Relaxed surfaces of Y2SbBi (P4/mmm)

Miller indices refer to the conventional cell with roughly a = 4.4 Å, c = 6.3 Å. A slab's termination, or an adsorbate's site, needn't be the most stable one. Unless it was free, the lattice is the bulk crystal's, which may come from another functional.

A (001) slab (2 Bi, 2 Sb and 4 Y atoms), relaxed in RPBE with the first 4 atoms held:
8
Lattice="4.4753 0 0 0 4.4753 0 0 0 24.7923" pbc="T T F"
Sb 2.238 2.238 6.312
Y 0 0 6.498
Bi 0 0 9.564
Y 2.238 2.238 9.564
Sb 2.238 2.238 12.672
Y 0 0 12.773
Y 2.238 2.238 15.695
Bi 0 0 16.077

A (001) slab (2 Bi, 2 Sb and 4 Y atoms), relaxed in RPBE with the first 4 atoms held:
8
Lattice="4.4753 0 0 0 4.4753 0 0 0 24.7923" pbc="T T F"
Bi 0 0 6.221
Y 2.238 2.238 6.555
Y 0 0 9.564
Sb 2.238 2.238 9.564
Bi 0 0 12.688
Y 2.238 2.238 12.759
Y 0 0 15.768
Sb 2.238 2.238 15.979

A (001) slab with H added as an adsorbate (4 Bi, 1 H, 4 Sb and 8 Y atoms), relaxed in RPBE with the first 8 atoms held:
17
Lattice="4.4753 4.4753 0 -4.4753 4.4753 0 0 0 24.7923" pbc="T T F"
Sb -2.238 2.238 6.312
Sb 2.238 2.238 6.312
Y 0 0 6.498
Y 0 4.475 6.498
Bi 0 0 9.564
Y -2.238 2.238 9.564
Y 2.238 2.238 9.564
Bi 0 4.475 9.564
Sb -2.208 2.238 12.677
Sb 2.208 2.238 12.677
Y 0 4.506 12.749
Y 0 8.92 12.749
Y -1.914 2.238 15.693
Y 1.914 2.238 15.693
Bi 0 4.83 16.083
Bi 0 8.595 16.083
H 0 2.238 16.707

A (001) slab with H added as an adsorbate (4 Bi, 1 H, 4 Sb and 8 Y atoms), relaxed in RPBE with the first 8 atoms held:
17
Lattice="4.4753 4.4753 0 -4.4753 4.4753 0 0 0 24.7923" pbc="T T F"
Bi 0 0 6.221
Bi 0 4.475 6.221
Y -2.238 2.238 6.555
Y 2.238 2.238 6.555
Y 0 0 9.564
Sb -2.238 2.238 9.564
Sb 2.238 2.238 9.564
Y 0 4.475 9.564
Y 2.221 2.238 12.738
Bi -0.013 4.476 12.702
Bi 4.462 4.474 12.702
Y 2.232 6.713 12.688
Y -0.07 0.205 15.756
Y -0.07 4.27 15.756
Sb 1.911 6.713 15.939
Sb -2.146 6.713 16.005
H -0.657 2.238 16.628

A (001) slab with H added as an adsorbate (4 Bi, 1 H, 4 Sb and 8 Y atoms), relaxed in RPBE with the first 8 atoms held:
17
Lattice="4.4753 4.4753 0 -4.4753 4.4753 0 0 0 24.7923" pbc="T T F"
Bi 0 0 6.221
Bi 0 4.475 6.221
Y -2.238 2.238 6.555
Y 2.238 2.238 6.555
Y 0 0 9.564
Sb -2.238 2.238 9.564
Sb 2.238 2.238 9.564
Y 0 4.475 9.564
Y 2.238 2.238 12.592
Bi 0 0 12.725
Bi 0 4.475 12.725
Y -2.238 2.238 12.759
Y 0 0 15.767
Y 0 4.475 15.767
Sb -2.238 2.238 16.041
Sb 2.238 2.238 16.262
H 2.238 2.238 17.998

A (001) slab (4 Bi, 4 Sb and 8 Y atoms), relaxed in RPBE with the first 8 atoms held:
16
Lattice="4.4753 4.4753 0 -4.4753 4.4753 0 0 0 24.7923" pbc="T T F"
Sb -2.238 2.238 6.312
Sb 2.238 2.238 6.312
Y 0 0 6.498
Y 0 4.475 6.498
Bi 0 0 9.564
Y -2.238 2.238 9.564
Y 2.238 2.238 9.564
Bi 0 4.475 9.564
Sb -2.238 2.238 12.67
Sb 2.238 2.238 12.67
Y 0 0.001 12.77
Y 0 4.475 12.77
Y -2.236 6.713 15.692
Y 2.236 6.713 15.692
Bi 0 0.003 16.079
Bi 0 4.473 16.079

A (001) slab with CO added as an adsorbate (4 Bi, 1 C, 1 O, 4 Sb and 8 Y atoms), relaxed in RPBE with the first 8 atoms held:
18
Lattice="4.4753 4.4753 0 -4.4753 4.4753 0 0 0 24.7923" pbc="T T F"
Sb -2.238 2.238 6.312
Sb 2.238 2.238 6.312
Y 0 0 6.498
Y 0 4.475 6.498
Bi 0 0 9.564
Y -2.238 2.238 9.564
Y 2.238 2.238 9.564
Bi 0 4.475 9.564
Sb -2.232 6.706 12.657
Sb 2.243 6.705 12.675
Y 0.006 4.467 12.781
Y 0.005 8.942 12.781
Y -2.227 2.227 15.695
Y -2.228 6.706 15.739
Bi -4.462 4.468 16.094
Bi 0.006 4.47 16.093
C 2.224 2.369 18.277
O 2.212 2.443 19.421

A (001) slab with CO added as an adsorbate (4 Bi, 1 C, 1 O, 4 Sb and 8 Y atoms), relaxed in RPBE with the first 8 atoms held:
18
Lattice="4.4753 4.4753 0 -4.4753 4.4753 0 0 0 24.7923" pbc="T T F"
Bi 0 0 6.221
Bi 0 4.475 6.221
Y -2.238 2.238 6.555
Y 2.238 2.238 6.555
Y 0 0 9.564
Sb -2.238 2.238 9.564
Sb 2.238 2.238 9.564
Y 0 4.475 9.564
Bi -4.471 4.475 12.68
Bi 0.001 4.475 12.693
Y -2.234 2.235 12.764
Y -2.234 6.715 12.764
Y -4.471 4.475 15.808
Y 0.001 4.475 15.772
Sb -2.238 2.238 15.993
Sb 2.237 2.238 15.994
C 4.238 4.525 18.348
O 4.117 4.551 19.487

A (110) slab with H added as an adsorbate (3 Bi, 1 H, 3 Sb and 6 Y atoms), relaxed in RPBE with the first 8 atoms held:
13
Lattice="6.3282 0 0 0 6.329 0 0 0 21.629" pbc="T T F"
Bi 3.164 3.164 6.21
Sb 0 0 6.349
Y 3.164 0 6.503
Y 0 3.164 6.553
Y 0 0 9.564
Bi 3.164 0 9.564
Sb 0 3.164 9.564
Y 3.164 3.164 9.564
Y 2.931 0.241 12.642
Y 0.224 2.949 12.588
Sb 6.101 6.116 12.749
Bi 3.412 3.427 12.877
H 1.616 1.651 13.644

A (110) slab with H added as an adsorbate (3 Bi, 1 H, 3 Sb and 6 Y atoms), relaxed in RPBE with the first 8 atoms held:
13
Lattice="6.3282 0 0 0 6.329 0 0 0 21.629" pbc="T T F"
Bi 3.164 3.164 6.21
Sb 0 0 6.349
Y 3.164 0 6.503
Y 0 3.164 6.553
Y 0 0 9.564
Bi 3.164 0 9.564
Sb 0 3.164 9.564
Y 3.164 3.164 9.564
Y 3.353 0.144 12.617
Y 6.199 2.992 12.569
Sb 0.217 6.13 12.787
Bi 3.054 3.29 12.937
H 5.155 1.202 13.446

A (110) slab with H added as an adsorbate (3 Bi, 1 H, 3 Sb and 6 Y atoms), relaxed in RPBE with the first 8 atoms held:
13
Lattice="6.3282 0 0 0 6.329 0 0 0 21.629" pbc="T T F"
Bi 3.164 3.164 6.21
Sb 0 0 6.349
Y 3.164 0 6.503
Y 0 3.164 6.553
Y 0 0 9.564
Bi 3.164 0 9.564
Sb 0 3.164 9.564
Y 3.164 3.164 9.564
Y 6.165 3.164 12.521
Y 2.982 0 12.65
Sb 6.126 0 12.8
Bi 3.011 3.164 12.974
H 1.162 0 14.032

A (110) slab with H added as an adsorbate (3 Bi, 1 H, 3 Sb and 6 Y atoms), relaxed in RPBE with the first 8 atoms held:
13
Lattice="6.3282 0 0 0 6.329 0 0 0 21.629" pbc="T T F"
Bi 3.164 3.164 6.21
Sb 0 0 6.349
Y 3.164 0 6.503
Y 0 3.164 6.553
Y 0 0 9.564
Bi 3.164 0 9.564
Sb 0 3.164 9.564
Y 3.164 3.164 9.564
Y 0 3.164 12.541
Y 3.164 0 12.591
Sb 0 0 12.995
Bi 3.164 3.164 12.988
H 0 0 14.725

A (110) slab (3 Bi, 3 Sb and 6 Y atoms), relaxed in RPBE with the first 8 atoms held:
12
Lattice="6.3282 0 0 0 6.329 0 0 0 21.629" pbc="T T F"
Bi 3.164 3.164 6.21
Sb 0 0 6.349
Y 3.164 0 6.503
Y 0 3.164 6.553
Y 0 0 9.564
Bi 3.164 0 9.564
Sb 0 3.164 9.564
Y 3.164 3.164 9.564
Y 3.152 0.022 12.626
Y 0.017 3.161 12.574
Sb 6.325 6.326 12.767
Bi 3.177 3.184 12.925

A (110) slab with CO added as an adsorbate (3 Bi, 1 C, 1 O, 3 Sb and 6 Y atoms), relaxed in RPBE with the first 8 atoms held:
14
Lattice="6.3282 0 0 0 6.329 0 0 0 21.629" pbc="T T F"
Bi 3.164 3.164 6.21
Sb 0 0 6.349
Y 3.164 0 6.503
Y 0 3.164 6.553
Y 0 0 9.564
Bi 3.164 0 9.564
Sb 0 3.164 9.564
Y 3.164 3.164 9.564
Y 0 3.164 12.574
Y 3.164 0 12.679
Sb 6.32 0 12.77
Bi 3.161 3.164 12.951
C 2.692 6.3 15.179
O 2.462 6.286 16.302
